Relaxed crystal structures

Ge3Si (P-4m2), relaxed in HSE06:
{"group": "P-4m2", "cell": {"a": 3.971, "c": 5.614}, "sites": [["Ge", "1a", 0, 0, 0], ["Ge", "2g", 0, 0.5, 0.2558], ["Si", "1c", 0.5, 0.5, 0.5]]}

Ge3Si (P3m1), relaxed in HSE06:
{"group": "P3m1", "cell": {"a": 3.958, "c": 6.525}, "sites": [["Si", "1b", "1/3", "2/3", 0], ["Ge", "1b", "1/3", "2/3", 0.3702], ["Ge", "1c", "2/3", "1/3", 0.5006], ["Ge", "1c", "2/3", "1/3", 0.8793]]}

Ge3Si (Pmc21), relaxed in HSE06:
{"group": "Pmc2_1", "cell": {"a": 3.957, "b": 6.854, "c": 6.529}, "sites": [["Si", "2a", 0, 0.3346, 0], ["Ge", "2b", 0.5, 0.8321, 0.0005], ["Ge", "2a", 0, 0.3376, 0.3703], ["Ge", "2b", 0.5, 0.8292, 0.3786]]}

Ge2Si (Cmc21), relaxed in HSE06:
{"group": "Cmc2_1", "cell": {"a": 11.824, "b": 6.827, "c": 6.503}, "sites": [["Ge", "4a", 0, 0.3318, 0], ["Si", "8b", 0.3325, 0.3342, -0.0008], ["Ge", "4a", 0, 0.3277, 0.3792], ["Ge", "8b", 0.3305, 0.3361, 0.371]]}

GeSi (P-3m1), relaxed in HSE06:
{"group": "P-3m1", "cell": {"a": 3.914, "c": 6.455}, "sites": [["Si", "2d", "1/3", "2/3", 0.0583], ["Ge", "2d", "1/3", "2/3", 0.4324]]}

GeSi (P-6m2), relaxed in HSE06:
{"group": "P-6m2", "cell": {"a": 3.914, "c": 6.452}, "sites": [["Si", "2h", "1/3", "2/3", 0.1833], ["Ge", "2i", "2/3", "1/3", 0.3086]]}

Ge5Si3 (P63mc), relaxed in HSE06:
{"group": "P6_3mc", "cell": {"a": 7.869, "c": 6.487}, "sites": [["Ge", "2b", "1/3", "2/3", 0], ["Si", "6c", 0.8339, 0.1661, -0.0007], ["Ge", "2b", "1/3", "2/3", 0.3802], ["Ge", "6c", 0.8355, 0.1645, 0.3718]]}

Ge2Si (P-62m), relaxed in HSE06:
{"group": "P-62m", "cell": {"a": 6.827, "c": 6.504}, "sites": [["Ge", "2e", 0, 0, 0.1894], ["Si", "4h", "1/3", "2/3", 0.1822], ["Ge", "6i", 0.3405, 0, 0.3101]]}

Ge7Si5 (P31m), relaxed in HSE06:
{"group": "P31m", "cell": {"a": 6.798, "c": 6.476}, "sites": [["Ge", "1a", 0, 0, 0], ["Si", "2b", "1/3", "2/3", -0.0009], ["Ge", "1a", 0, 0, 0.3807], ["Ge", "2b", "1/3", "2/3", 0.3723], ["Si", "3c", 0.3349, 0, 0.4992], ["Ge", "3c", 0.3391, 0, 0.872]]}
